Relaxed structures from a DFT study of Si substituting for Al at the coincidence interface of NiAl(110) with Si-terminated 3C-SiC(111)

They can include metastable forms and reference structures, such as a clean host or a free molecule. Learned potentials proposed many of the starting structures, and made any amorphous part.

A periodic cell (Al59C56Ni60Si57), relaxed in r2SCAN with the first 48 atoms held:
232
Lattice="0 8.0993 0 -14.3177 0 0 -0.8607 0.5559 22.5271" pbc="T T T"
Ni -14.124 4.299 0.047
Ni -2.781 4.528 0.047
Al -9.763 6.338 0.011
Al -7.002 6.496 0.005
Ni -11.021 0.296 0.065
Ni -5.818 0.423 0.099
Ni -11.247 4.211 0.06
Ni -5.642 4.622 0.052
Ni -8.423 0.362 0.175
Si -0.983 2.911 19.941
Si -4.018 3.498 19.939
Si -2.995 0.574 19.981
Si -6.059 1.154 20.046
Si -12.248 2.318 19.992
Si -7.07 4.089 19.998
Si -10.185 4.643 19.998
Si -13.252 5.197 19.985
Si -1.98 5.768 19.963
Si -5.034 6.35 19.972
Si -8.126 6.944 19.963
Si -11.228 7.547 19.997
Si -14.271 8.115 19.969
Si -9.154 1.729 20.083
C -5.705 2.917 20.533
C -12.92 6.954 20.512
C -13.958 1.771 20.632
C -2.678 2.324 20.575
C -11.867 4.051 20.627
C -14.94 4.632 20.563
C -3.672 5.217 20.558
C -6.752 5.821 20.614
C -9.829 6.373 20.64
C -1.64 7.537 20.566
C -7.776 0.564 20.729
C -10.888 1.192 20.685
C -8.787 3.513 20.653
C -4.682 8.102 20.661
Ni -14.864 0.825 22.399
Ni -3.714 1.017 22.411
Al -13.605 2.851 22.443
Al -10.721 2.905 22.385
Al -2.242 3.004 22.447
Ni -9.293 4.966 22.406
Al -13.447 6.874 22.447
Al -7.948 3.015 22.503
Al -5.167 3.062 22.468
Al -2.092 6.977 22.46
Al -5.022 7.127 22.519
Al -1.284 0.374 1.846
Al -12.697 0.328 1.909
Al -4.183 0.42 1.946
Ni -14.186 2.369 1.93
Ni -5.648 2.449 1.942
Ni -2.782 2.425 1.889
Ni -14.109 6.419 1.866
Ni -11.242 6.395 1.934
Ni -2.702 6.465 1.94
Ni -11.274 2.327 1.976
Ni -8.47 2.383 1.978
Al -12.703 4.375 1.983
Al -9.841 4.385 1.996
Al -7.05 4.44 1.999
Al -1.287 4.421 1.963
Al -4.184 4.46 1.997
Ni -8.423 6.457 2.035
Ni -5.602 6.502 2.028
Al -9.847 0.347 2.092
Al -7.038 0.4 2.11
Ni -14.173 0.389 3.892
Ni -2.713 0.354 3.908
Al -1.253 6.454 3.948
Ni -11.326 0.384 4.01
Ni -5.575 0.356 4.028
Al -12.746 2.386 3.981
Al -9.867 2.398 4.046
Al -4.165 2.4 4.002
Al -1.319 2.388 3.957
Ni -14.162 4.406 3.979
Ni -11.304 4.396 4.008
Ni -8.449 4.423 4.03
Ni -5.6 4.443 4.007
Ni -2.722 4.438 3.99
Al -12.732 6.441 3.981
Al -9.891 6.43 4.05
Al -4.142 6.455 4.001
Ni -8.447 0.367 4.105
Al -7.013 2.409 4.055
Al -7.025 6.441 4.067
Al -1.281 0.373 5.945
Al -12.782 0.375 5.995
Al -4.124 0.369 5.995
Ni -14.196 2.415 5.992
Ni -11.333 2.396 6.036
Al -12.733 4.433 6.032
Al -4.167 4.406 6.009
Al -1.281 4.419 5.973
Ni -14.171 6.43 6.024
Ni -2.692 6.426 5.999
Al -9.906 0.375 6.051
Al -6.986 0.371 6.071
Ni -8.438 2.369 6.1
Ni -5.571 2.38 6.105
Ni -2.727 2.413 6.058
Al -9.887 4.426 6.073
Al -7.033 4.404 6.086
Ni -5.579 6.433 6.051
Ni -11.338 6.464 6.072
Ni -8.461 6.462 6.089
Ni -2.683 0.289 7.965
Ni -14.216 0.437 8.008
Ni -11.363 0.434 8.029
Ni -8.436 0.378 8.046
Al -12.804 2.432 8.026
Ni -14.223 4.41 8.005
Ni -2.7 4.448 7.962
Al -4.105 6.416 8.025
Ni -5.516 0.321 8.053
Al -9.916 2.403 8.069
Al -4.11 2.36 8.144
Al -1.346 2.393 8.068
Ni -5.548 4.395 8.086
Al -7 6.424 8.082
Al -1.238 6.45 8.063
Al -12.784 6.481 8.099
Al -9.915 6.481 8.093
Al -6.993 2.389 8.16
Ni -11.319 4.447 8.164
Ni -8.523 4.417 8.209
Al -4.079 0.31 10.037
Al -12.777 0.43 10.015
Al -1.308 0.376 10.022
Ni -11.466 2.455 10.041
Al -4.099 4.378 10.023
Al -1.333 4.399 10.019
Al -12.826 4.481 10.027
Ni -5.452 6.413 10.027
Al -7 0.343 10.062
Al -9.902 0.401 10.053
Ni -8.616 2.385 10.114
Ni -14.3 2.468 10.065
Al -6.998 4.444 10.077
Si -9.947 4.494 10.087
Ni -2.62 6.354 10.065
Ni -8.434 6.51 10.064
Ni -11.319 6.586 10.138
Ni -5.52 2.27 10.256
Ni -14.147 6.542 10.313
Ni -2.742 2.307 10.847
Si -12.191 2.282 12.315
Si -2.055 5.787 12.34
Si -5.119 6.339 12.332
Si -6.076 1.16 12.427
Si -9.135 1.723 12.384
Si -0.928 2.858 12.369
Si -13.289 5.235 12.424
Si -8.156 6.885 12.371
Si -11.199 7.431 12.403
Si -14.26 7.995 12.414
Si -3.019 0.54 12.479
Si -4.09 3.433 12.486
Si -7.135 4.024 12.494
Si -10.178 4.608 12.467
C -7.785 0.548 13.037
C -10.845 1.113 13.017
C -13.902 1.681 12.998
C -2.667 2.301 13.048
C -11.901 4.032 13.025
C -0.669 4.615 13.019
C -3.738 5.195 13.031
C -4.73 8.074 13.045
C -5.768 2.874 13.122
C -8.832 3.445 13.104
C -6.784 5.776 13.086
C -9.833 6.331 13.101
C -12.888 6.92 13.122
C -1.659 7.493 13.067
Si -7.792 0.559 14.945
Si -10.857 1.133 14.929
Si -13.921 1.709 14.916
Si -11.891 4.031 14.939
Si -0.651 4.613 14.922
Si -3.72 5.196 14.933
Si -4.73 8.078 14.946
Si -2.679 2.303 14.955
Si -5.761 2.875 15.001
Si -8.825 3.449 14.988
Si -6.777 5.777 14.961
Si -9.835 6.345 14.974
Si -12.898 6.922 14.983
Si -1.658 7.498 14.954
C -1.312 1.149 15.547
C -13.595 3.456 15.54
C -2.345 4.047 15.546
C -12.556 0.572 15.572
C -4.381 1.721 15.574
C -7.46 2.295 15.61
C -10.528 2.873 15.587
C -5.41 4.626 15.582
C -8.471 5.197 15.598
C -11.534 5.767 15.592
C -14.608 6.349 15.568
C -3.362 6.933 15.562
C -6.427 7.518 15.58
C -9.491 8.095 15.583
Si -1.319 1.155 17.444
Si -13.592 3.469 17.443
Si -2.339 4.055 17.438
Si -12.566 0.578 17.464
Si -4.384 1.727 17.473
Si -7.451 2.303 17.51
Si -10.521 2.883 17.492
Si -5.403 4.63 17.467
Si -8.469 5.198 17.48
Si -11.539 5.773 17.479
Si -14.606 6.357 17.461
Si -3.356 6.94 17.456
Si -6.422 7.525 17.47
Si -9.495 8.106 17.479
C -3.016 0.582 18.081
C -6.085 1.148 18.126
C -12.231 2.317 18.1
C -0.976 2.898 18.052
C -4.03 3.478 18.052
C -7.103 4.057 18.101
C -10.167 4.626 18.108
C -13.237 5.198 18.075
C -1.988 5.792 18.062
C -5.057 6.378 18.082
C -8.127 6.953 18.091
C -11.189 7.529 18.101
C -14.271 8.116 18.07
C -9.154 1.735 18.158

A periodic cell (Al59C56Ni60Si57), relaxed in r2SCAN with the first 48 atoms held:
232
Lattice="0 8.0993 0 -14.3177 0 0 -0.8607 0.5559 22.5271" pbc="T T T"
Ni -14.124 4.299 0.047
Ni -2.781 4.528 0.047
Al -9.763 6.338 0.011
Al -7.002 6.496 0.005
Ni -11.021 0.296 0.065
Ni -5.818 0.423 0.099
Ni -11.247 4.211 0.06
Ni -5.642 4.622 0.052
Ni -8.423 0.362 0.175
Si -0.983 2.911 19.941
Si -4.018 3.498 19.939
Si -2.995 0.574 19.981
Si -6.059 1.154 20.046
Si -12.248 2.318 19.992
Si -7.07 4.089 19.998
Si -10.185 4.643 19.998
Si -13.252 5.197 19.985
Si -1.98 5.768 19.963
Si -5.034 6.35 19.972
Si -8.126 6.944 19.963
Si -11.228 7.547 19.997
Si -14.271 8.115 19.969
Si -9.154 1.729 20.083
C -5.705 2.917 20.533
C -12.92 6.954 20.512
C -13.958 1.771 20.632
C -2.678 2.324 20.575
C -11.867 4.051 20.627
C -14.94 4.632 20.563
C -3.672 5.217 20.558
C -6.752 5.821 20.614
C -9.829 6.373 20.64
C -1.64 7.537 20.566
C -7.776 0.564 20.729
C -10.888 1.192 20.685
C -8.787 3.513 20.653
C -4.682 8.102 20.661
Ni -14.864 0.825 22.399
Ni -3.714 1.017 22.411
Al -13.605 2.851 22.443
Al -10.721 2.905 22.385
Al -2.242 3.004 22.447
Ni -9.293 4.966 22.406
Al -13.447 6.874 22.447
Al -7.948 3.015 22.503
Al -5.167 3.062 22.468
Al -2.092 6.977 22.46
Al -5.022 7.127 22.519
Al -1.283 0.364 1.845
Al -12.695 0.316 1.91
Al -4.179 0.408 1.945
Ni -14.185 2.357 1.928
Ni -5.647 2.434 1.944
Ni -2.782 2.415 1.887
Ni -14.11 6.408 1.869
Ni -11.242 6.381 1.934
Ni -2.7 6.454 1.941
Ni -11.272 2.316 1.974
Ni -8.468 2.367 1.98
Al -12.704 4.362 1.982
Al -9.837 4.372 1.993
Al -7.046 4.427 2.001
Al -4.184 4.447 1.996
Al -1.288 4.408 1.963
Ni -8.421 6.441 2.033
Ni -5.6 6.49 2.03
Al -9.847 0.33 2.093
Al -7.038 0.383 2.11
Ni -2.712 0.325 3.909
Ni -14.174 0.36 3.891
Ni -5.569 0.33 4.023
Ni -11.323 0.357 4.015
Al -12.746 2.356 3.979
Al -9.866 2.369 4.045
Al -4.16 2.373 4.001
Al -1.319 2.359 3.955
Ni -14.165 4.378 3.976
Ni -11.299 4.368 4.001
Ni -8.447 4.393 4.028
Ni -5.593 4.415 4.011
Ni -2.724 4.409 3.994
Al -12.729 6.413 3.984
Al -4.139 6.426 4.002
Al -1.254 6.425 3.952
Ni -8.447 0.341 4.106
Al -7.01 2.382 4.052
Al -9.888 6.402 4.052
Al -7.023 6.412 4.067
Al -1.283 0.326 5.947
Al -12.777 0.327 5.997
Al -4.116 0.325 5.996
Ni -14.202 2.364 5.989
Ni -11.329 2.357 6.034
Al -12.742 4.386 6.013
Al -4.176 4.359 6.03
Al -1.283 4.372 5.974
Ni -14.173 6.385 6.027
Ni -5.567 6.4 6.048
Ni -2.699 6.374 6.007
Al -9.908 0.33 6.058
Al -6.983 0.326 6.062
Ni -8.435 2.33 6.094
Ni -5.562 2.33 6.091
Ni -2.725 2.367 6.06
Al -9.87 4.382 6.076
Al -7.015 4.364 6.078
Ni -11.33 6.41 6.085
Ni -8.459 6.427 6.094
Ni -2.683 0.219 7.972
Ni -8.44 0.313 8.04
Ni -5.505 0.26 8.05
Ni -14.218 0.366 8.011
Ni -11.355 0.369 8.037
Al -12.811 2.363 8.018
Ni -14.217 4.353 7.998
Ni -2.696 4.391 7.969
Al -4.115 6.346 8.04
Al -6.983 2.3 8.13
Al -4.1 2.3 8.139
Al -1.343 2.332 8.075
Al -9.914 2.356 8.078
Ni -11.364 4.373 8.077
Al -12.775 6.42 8.104
Al -9.903 6.393 8.12
Al -6.99 6.378 8.064
Al -1.236 6.388 8.064
Ni -8.402 4.341 8.202
Ni -5.6 4.313 8.174
Al -1.315 0.316 10.031
Al -12.788 0.354 10.016
Ni -11.503 2.363 10.032
Al -4.082 4.309 10.029
Al -1.318 4.346 10.018
Al -12.804 4.411 10.019
Ni -5.494 6.304 10.046
Al -4.091 8.339 10.046
Al -9.881 0.314 10.053
Al -6.984 0.263 10.061
Ni -8.534 2.256 10.069
Ni -14.297 2.406 10.082
Al -9.936 4.375 10.063
Si -7.021 4.353 10.089
Ni -2.621 6.299 10.06
Ni -8.352 6.412 10.085
Ni -5.559 2.213 10.188
Ni -11.332 6.536 10.184
Ni -14.14 6.456 10.31
Ni -2.743 2.271 10.845
Si -12.193 2.299 12.316
Si -2.053 5.793 12.337
Si -5.118 6.348 12.341
Si -6.085 1.174 12.41
Si -9.127 1.744 12.36
Si -0.931 2.861 12.376
Si -13.292 5.243 12.423
Si -8.16 6.903 12.388
Si -11.198 7.448 12.415
Si -14.261 8.01 12.421
Si -3.021 0.546 12.483
Si -4.08 3.446 12.486
Si -7.135 4.068 12.469
Si -10.201 4.641 12.483
C -7.786 0.566 13.038
C -10.84 1.135 13.01
C -13.903 1.693 13.005
C -2.668 2.307 13.05
C -11.917 4.044 13.045
C -0.672 4.621 13.021
C -3.734 5.207 13.036
C -4.735 8.087 13.041
C -5.775 2.899 13.089
C -8.822 3.47 13.082
C -6.785 5.793 13.088
C -9.834 6.36 13.125
C -12.891 6.931 13.123
C -1.66 7.5 13.066
Si -7.794 0.571 14.944
Si -10.854 1.147 14.926
Si -13.922 1.719 14.921
Si -11.899 4.041 14.945
Si -0.652 4.619 14.925
Si -3.719 5.204 14.936
Si -4.734 8.088 14.943
Si -2.681 2.309 14.956
Si -5.766 2.889 14.984
Si -8.821 3.464 14.975
Si -6.779 5.787 14.962
Si -9.836 6.362 14.987
Si -12.899 6.931 14.985
Si -1.659 7.505 14.954
C -1.314 1.156 15.549
C -13.599 3.463 15.549
C -2.346 4.053 15.547
C -12.554 0.582 15.572
C -4.387 1.732 15.565
C -7.459 2.307 15.604
C -10.525 2.887 15.581
C -5.411 4.635 15.579
C -8.472 5.207 15.6
C -11.537 5.777 15.597
C -14.609 6.356 15.569
C -3.364 6.942 15.561
C -6.429 7.527 15.579
C -9.491 8.111 15.589
Si -1.32 1.159 17.445
Si -13.594 3.474 17.447
Si -2.34 4.059 17.439
Si -12.565 0.584 17.464
Si -4.387 1.734 17.469
Si -7.451 2.31 17.507
Si -10.519 2.89 17.489
Si -5.404 4.634 17.465
Si -8.469 5.203 17.48
Si -11.54 5.779 17.482
Si -14.607 6.361 17.462
Si -3.358 6.945 17.456
Si -6.423 7.53 17.47
Si -9.495 8.114 17.482
C -3.019 0.587 18.079
C -6.086 1.154 18.125
C -12.229 2.322 18.099
C -0.978 2.901 18.054
C -4.031 3.482 18.051
C -7.103 4.062 18.101
C -10.167 4.632 18.108
C -13.238 5.202 18.077
C -1.99 5.797 18.062
C -5.058 6.382 18.082
C -8.127 6.958 18.091
C -11.189 7.534 18.102
C -14.271 8.12 18.07
C -9.153 1.742 18.158

A periodic cell (Al59C56Ni60Si57), relaxed in r2SCAN with the first 48 atoms held:
232
Lattice="0 8.0993 0 -14.3177 0 0 -0.8607 0.5559 22.5271" pbc="T T T"
Ni -14.124 4.299 0.047
Ni -2.781 4.528 0.047
Al -9.763 6.338 0.011
Al -7.002 6.496 0.005
Ni -11.021 0.296 0.065
Ni -5.818 0.423 0.099
Ni -11.247 4.211 0.06
Ni -5.642 4.622 0.052
Ni -8.423 0.362 0.175
Si -0.983 2.911 19.941
Si -4.018 3.498 19.939
Si -2.995 0.574 19.981
Si -6.059 1.154 20.046
Si -12.248 2.318 19.992
Si -7.07 4.089 19.998
Si -10.185 4.643 19.998
Si -13.252 5.197 19.985
Si -1.98 5.768 19.963
Si -5.034 6.35 19.972
Si -8.126 6.944 19.963
Si -11.228 7.547 19.997
Si -14.271 8.115 19.969
Si -9.154 1.729 20.083
C -5.705 2.917 20.533
C -12.92 6.954 20.512
C -13.958 1.771 20.632
C -2.678 2.324 20.575
C -11.867 4.051 20.627
C -14.94 4.632 20.563
C -3.672 5.217 20.558
C -6.752 5.821 20.614
C -9.829 6.373 20.64
C -1.64 7.537 20.566
C -7.776 0.564 20.729
C -10.888 1.192 20.685
C -8.787 3.513 20.653
C -4.682 8.102 20.661
Ni -14.864 0.825 22.399
Ni -3.714 1.017 22.411
Al -13.605 2.851 22.443
Al -10.721 2.905 22.385
Al -2.242 3.004 22.447
Ni -9.293 4.966 22.406
Al -13.447 6.874 22.447
Al -7.948 3.015 22.503
Al -5.167 3.062 22.468
Al -2.092 6.977 22.46
Al -5.022 7.127 22.519
Al -1.284 0.382 1.841
Al -12.697 0.336 1.907
Al -4.186 0.429 1.944
Ni -14.186 2.377 1.931
Ni -2.783 2.431 1.888
Ni -5.65 2.46 1.942
Ni -14.109 6.429 1.864
Ni -11.243 6.405 1.934
Ni -2.702 6.474 1.936
Ni -11.277 2.335 1.978
Ni -8.474 2.393 1.974
Al -12.705 4.385 1.984
Al -9.846 4.395 1.996
Al -7.054 4.45 1.998
Al -1.287 4.429 1.963
Al -4.184 4.47 1.996
Ni -8.427 6.466 2.034
Ni -5.607 6.51 2.028
Al -9.848 0.358 2.093
Al -7.042 0.411 2.11
Ni -14.175 0.407 3.883
Ni -2.713 0.376 3.899
Al -1.255 6.475 3.945
Ni -11.328 0.406 4.011
Ni -5.581 0.379 4.025
Al -12.75 2.409 3.982
Al -9.871 2.421 4.047
Al -4.167 2.423 3.997
Al -1.321 2.411 3.955
Ni -14.168 4.426 3.983
Ni -11.308 4.419 4.014
Ni -8.457 4.447 4.026
Ni -5.603 4.467 4.001
Ni -2.721 4.46 3.993
Al -12.735 6.461 3.978
Al -4.143 6.478 3.993
Ni -8.455 0.392 4.11
Al -7.02 2.431 4.054
Al -9.895 6.453 4.052
Al -7.032 6.466 4.066
Al -1.291 0.409 5.935
Al -12.786 0.411 5.986
Al -4.124 0.406 5.986
Ni -14.208 2.446 5.99
Ni -11.335 2.433 6.04
Al -4.169 4.441 6.002
Al -12.751 4.469 6.03
Al -1.278 4.457 5.987
Ni -14.178 6.47 6.019
Ni -5.576 6.472 6.039
Ni -2.697 6.464 5.992
Al -9.909 0.412 6.061
Al -6.996 0.408 6.07
Ni -8.453 2.412 6.109
Ni -5.569 2.413 6.096
Ni -2.73 2.454 6.051
Al -7.027 4.438 6.066
Al -9.905 4.46 6.083
Ni -11.347 6.501 6.07
Ni -8.472 6.493 6.093
Ni -2.689 0.346 7.962
Ni -5.512 0.361 8.041
Ni -14.231 0.491 7.989
Ni -11.365 0.482 8.021
Al -12.818 2.463 8.001
Ni -2.713 4.492 7.958
Al -4.107 6.462 8.019
Ni -8.447 0.419 8.051
Al -6.984 2.424 8.15
Al -4.117 2.406 8.144
Al -1.355 2.448 8.066
Al -9.928 2.472 8.114
Ni -5.55 4.442 8.073
Ni -14.208 4.475 8.072
Ni -8.46 4.457 8.12
Al -12.796 6.548 8.09
Al -9.924 6.504 8.105
Al -6.996 6.472 8.068
Al -1.259 6.501 8.052
Ni -11.428 4.492 8.177
Al -4.084 0.355 10.031
Al -1.306 0.439 10.012
Al -12.797 0.492 10.011
Al -4.117 4.423 10.024
Al -1.372 4.446 10.022
Si -12.87 4.574 10.018
Ni -5.456 6.451 10.023
Al -9.928 0.448 10.058
Al -6.976 0.384 10.056
Ni -8.539 2.362 10.124
Ni -14.284 2.573 10.058
Ni -11.584 2.557 10.067
Al -9.91 4.523 10.083
Al -7.013 4.489 10.061
Ni -2.634 6.404 10.069
Ni -11.371 6.634 10.136
Ni -8.401 6.583 10.053
Ni -14.166 6.596 10.245
Ni -5.515 2.327 10.285
Ni -2.74 2.343 10.833
Si -12.184 2.268 12.341
Si -2.052 5.783 12.337
Si -5.118 6.336 12.329
Si -6.076 1.152 12.435
Si -9.124 1.72 12.391
Si -0.927 2.843 12.363
Si -13.249 5.175 12.419
Si -8.158 6.879 12.37
Si -11.189 7.423 12.401
Si -14.258 7.98 12.403
Si -3.016 0.535 12.468
Si -4.091 3.428 12.483
Si -7.141 4.009 12.495
Si -10.184 4.599 12.503
C -7.781 0.539 13.044
C -10.837 1.103 13.022
C -13.902 1.666 12.999
C -2.666 2.294 13.044
C -0.653 4.604 12.997
C -3.735 5.19 13.027
C -4.726 8.068 13.044
C -5.767 2.867 13.123
C -8.825 3.433 13.126
C -11.898 4.007 13.069
C -6.782 5.765 13.077
C -9.829 6.333 13.12
C -12.886 6.888 13.092
C -1.656 7.486 13.061
Si -7.789 0.552 14.95
Si -10.85 1.125 14.934
Si -13.921 1.699 14.917
Si -0.642 4.606 14.914
Si -3.718 5.19 14.93
Si -1.656 7.492 14.949
Si -4.727 8.073 14.945
Si -2.677 2.297 14.951
Si -5.758 2.869 15.004
Si -8.82 3.441 15
Si -11.889 4.018 14.96
Si -6.775 5.769 14.958
Si -9.831 6.344 14.983
Si -12.894 6.906 14.968
C -1.312 1.142 15.546
C -13.597 3.445 15.547
C -2.34 4.042 15.538
C -12.554 0.559 15.564
C -4.378 1.716 15.573
C -7.454 2.287 15.618
C -10.523 2.864 15.599
C -5.407 4.621 15.581
C -8.467 5.192 15.603
C -11.532 5.761 15.596
C -14.605 6.341 15.561
C -3.359 6.927 15.56
C -6.422 7.51 15.579
C -9.486 8.092 15.593
Si -1.318 1.151 17.443
Si -13.594 3.464 17.446
Si -2.336 4.052 17.434
Si -12.565 0.571 17.461
Si -4.381 1.724 17.473
Si -7.448 2.299 17.515
Si -10.518 2.877 17.498
Si -5.401 4.626 17.467
Si -8.466 5.195 17.483
Si -11.538 5.77 17.481
Si -14.604 6.352 17.457
Si -3.354 6.936 17.455
Si -6.419 7.52 17.47
Si -9.492 8.104 17.484
C -4.027 3.475 18.05
C -3.015 0.578 18.08
C -6.082 1.144 18.127
C -12.23 2.311 18.1
C -0.977 2.893 18.053
C -7.1 4.054 18.103
C -10.165 4.623 18.109
C -13.237 5.194 18.076
C -1.986 5.789 18.06
C -5.054 6.375 18.082
C -8.124 6.95 18.093
C -11.187 7.526 18.102
C -14.269 8.111 18.067
C -9.151 1.732 18.163

A periodic cell (Al59C56Ni60Si57), relaxed in r2SCAN with the first 48 atoms held:
232
Lattice="0 8.0993 0 -14.3177 0 0 -0.8607 0.5559 22.5271" pbc="T T T"
Ni -14.124 4.299 0.047
Ni -2.781 4.528 0.047
Al -9.763 6.338 0.011
Al -7.002 6.496 0.005
Ni -11.021 0.296 0.065
Ni -5.818 0.423 0.099
Ni -11.247 4.211 0.06
Ni -5.642 4.622 0.052
Ni -8.423 0.362 0.175
Si -0.983 2.911 19.941
Si -4.018 3.498 19.939
Si -2.995 0.574 19.981
Si -6.059 1.154 20.046
Si -12.248 2.318 19.992
Si -7.07 4.089 19.998
Si -10.185 4.643 19.998
Si -13.252 5.197 19.985
Si -1.98 5.768 19.963
Si -5.034 6.35 19.972
Si -8.126 6.944 19.963
Si -11.228 7.547 19.997
Si -14.271 8.115 19.969
Si -9.154 1.729 20.083
C -5.705 2.917 20.533
C -12.92 6.954 20.512
C -13.958 1.771 20.632
C -2.678 2.324 20.575
C -11.867 4.051 20.627
C -14.94 4.632 20.563
C -3.672 5.217 20.558
C -6.752 5.821 20.614
C -9.829 6.373 20.64
C -1.64 7.537 20.566
C -7.776 0.564 20.729
C -10.888 1.192 20.685
C -8.787 3.513 20.653
C -4.682 8.102 20.661
Ni -14.864 0.825 22.399
Ni -3.714 1.017 22.411
Al -13.605 2.851 22.443
Al -10.721 2.905 22.385
Al -2.242 3.004 22.447
Ni -9.293 4.966 22.406
Al -13.447 6.874 22.447
Al -7.948 3.015 22.503
Al -5.167 3.062 22.468
Al -2.092 6.977 22.46
Al -5.022 7.127 22.519
Al -1.281 0.373 1.842
Al -12.693 0.327 1.91
Al -4.182 0.419 1.944
Ni -14.184 2.368 1.929
Ni -5.647 2.447 1.941
Ni -2.782 2.423 1.886
Ni -14.107 6.418 1.863
Ni -11.239 6.391 1.929
Ni -2.701 6.465 1.936
Ni -11.27 2.326 1.977
Ni -8.467 2.381 1.976
Al -12.702 4.373 1.978
Al -9.836 4.383 1.989
Al -7.046 4.439 1.997
Al -1.287 4.419 1.958
Al -4.183 4.459 1.993
Ni -8.42 6.455 2.032
Ni -5.601 6.501 2.027
Al -9.845 0.344 2.093
Al -7.038 0.398 2.111
Ni -14.172 0.388 3.889
Ni -2.709 0.352 3.902
Al -1.25 6.453 3.941
Ni -11.316 0.386 4.019
Ni -5.57 0.353 4.025
Al -12.742 2.383 3.977
Al -9.861 2.395 4.045
Al -4.16 2.397 3.997
Al -1.317 2.385 3.95
Ni -14.162 4.404 3.967
Ni -11.296 4.395 3.99
Ni -8.443 4.42 4.019
Ni -5.593 4.442 4.003
Ni -2.719 4.436 3.985
Al -12.727 6.441 3.971
Al -9.884 6.429 4.046
Al -4.136 6.453 3.996
Ni -8.445 0.365 4.112
Al -7.008 2.406 4.053
Al -7.021 6.439 4.066
Al -1.276 0.367 5.942
Al -12.778 0.37 5.988
Al -4.112 0.365 5.989
Ni -14.203 2.404 5.983
Ni -11.322 2.392 6.038
Al -12.739 4.427 5.998
Al -4.156 4.402 6.007
Al -1.279 4.414 5.965
Ni -14.169 6.426 6.008
Ni -5.563 6.432 6.043
Ni -2.684 6.423 5.994
Al -9.902 0.372 6.066
Al -6.978 0.367 6.068
Ni -8.432 2.368 6.101
Ni -5.554 2.373 6.097
Ni -2.72 2.407 6.053
Al -9.881 4.421 6.057
Al -7.015 4.402 6.069
Ni -11.333 6.462 6.058
Ni -8.459 6.458 6.093
Ni -5.498 0.314 8.042
Ni -2.674 0.281 7.962
Ni -14.199 0.43 8.028
Ni -8.421 0.373 8.04
Al -12.809 2.432 7.99
Ni -14.215 4.399 7.993
Ni -2.684 4.442 7.962
Al -4.09 6.409 8.024
Ni -11.377 0.436 8.053
Al -9.905 2.41 8.1
Al -6.971 2.381 8.146
Al -4.098 2.357 8.144
Al -1.341 2.387 8.065
Ni -11.364 4.416 8.07
Ni -8.468 4.413 8.124
Ni -5.536 4.394 8.083
Al -6.986 6.423 8.073
Al -1.227 6.442 8.055
Al -12.777 6.463 8.071
Al -9.92 6.461 8.107
Si -12.797 0.421 9.908
Al -4.073 0.303 10.037
Al -1.324 0.388 10.024
Ni -11.566 2.347 10.049
Al -4.085 4.379 10.023
Al -1.302 4.393 10.019
Al -12.799 4.494 10.02
Ni -5.442 6.406 10.023
Al -6.96 0.333 10.055
Al -9.867 0.397 10.057
Ni -8.524 2.324 10.113
Ni -14.26 2.435 10.059
Al -7.008 4.443 10.063
Al -9.94 4.464 10.069
Ni -2.592 6.347 10.064
Ni -8.401 6.534 10.061
Ni -11.387 6.701 10.158
Ni -5.508 2.275 10.258
Ni -14.103 6.646 10.307
Ni -2.736 2.309 10.849
Si -12.198 2.295 12.336
Si -2.06 5.788 12.34
Si -5.124 6.339 12.332
Si -6.08 1.16 12.43
Si -9.129 1.733 12.384
Si -0.935 2.858 12.372
Si -13.281 5.229 12.429
Si -8.163 6.885 12.376
Si -11.192 7.436 12.413
Si -14.261 7.995 12.416
Si -3.021 0.54 12.482
Si -4.096 3.434 12.487
Si -7.146 4.022 12.496
Si -10.193 4.615 12.496
C -7.787 0.549 13.041
C -10.847 1.122 13.011
C -13.907 1.681 12.993
C -2.673 2.302 13.049
C -0.67 4.618 13.014
C -3.742 5.195 13.03
C -4.732 8.073 13.045
C -5.773 2.875 13.122
C -8.833 3.446 13.121
C -11.914 4.032 13.059
C -6.787 5.774 13.084
C -9.835 6.343 13.125
C -12.889 6.923 13.116
C -1.661 7.493 13.07
Si -7.794 0.56 14.948
Si -10.858 1.138 14.931
Si -13.925 1.71 14.917
Si -0.653 4.614 14.922
Si -3.723 5.196 14.933
Si -4.732 8.078 14.946
Si -2.682 2.303 14.956
Si -5.764 2.875 15.002
Si -8.826 3.45 14.997
Si -11.898 4.032 14.955
Si -6.78 5.776 14.961
Si -9.836 6.351 14.986
Si -12.899 6.923 14.981
Si -1.661 7.498 14.955
C -1.316 1.149 15.548
C -13.603 3.455 15.547
C -2.347 4.047 15.545
C -12.558 0.574 15.57
C -4.383 1.721 15.574
C -7.46 2.295 15.617
C -10.531 2.875 15.594
C -5.412 4.626 15.583
C -8.472 5.199 15.605
C -11.538 5.77 15.599
C -14.609 6.349 15.568
C -3.364 6.932 15.563
C -6.428 7.517 15.581
C -9.493 8.102 15.59
Si -1.32 1.155 17.445
Si -13.596 3.469 17.447
Si -2.34 4.055 17.438
Si -12.567 0.579 17.464
Si -4.385 1.727 17.474
Si -7.451 2.304 17.514
Si -10.522 2.883 17.496
Si -5.404 4.63 17.468
Si -8.469 5.199 17.483
Si -11.541 5.775 17.483
Si -14.607 6.357 17.461
Si -3.357 6.94 17.457
Si -6.422 7.525 17.471
Si -9.496 8.109 17.483
C -3.018 0.582 18.081
C -6.085 1.148 18.128
C -12.233 2.317 18.101
C -0.979 2.897 18.054
C -4.031 3.478 18.052
C -7.103 4.058 18.104
C -10.168 4.628 18.11
C -13.239 5.198 18.077
C -1.989 5.793 18.062
C -5.058 6.378 18.083
C -8.128 6.954 18.093
C -11.19 7.53 18.102
C -14.272 8.116 18.069
C -9.155 1.737 18.162
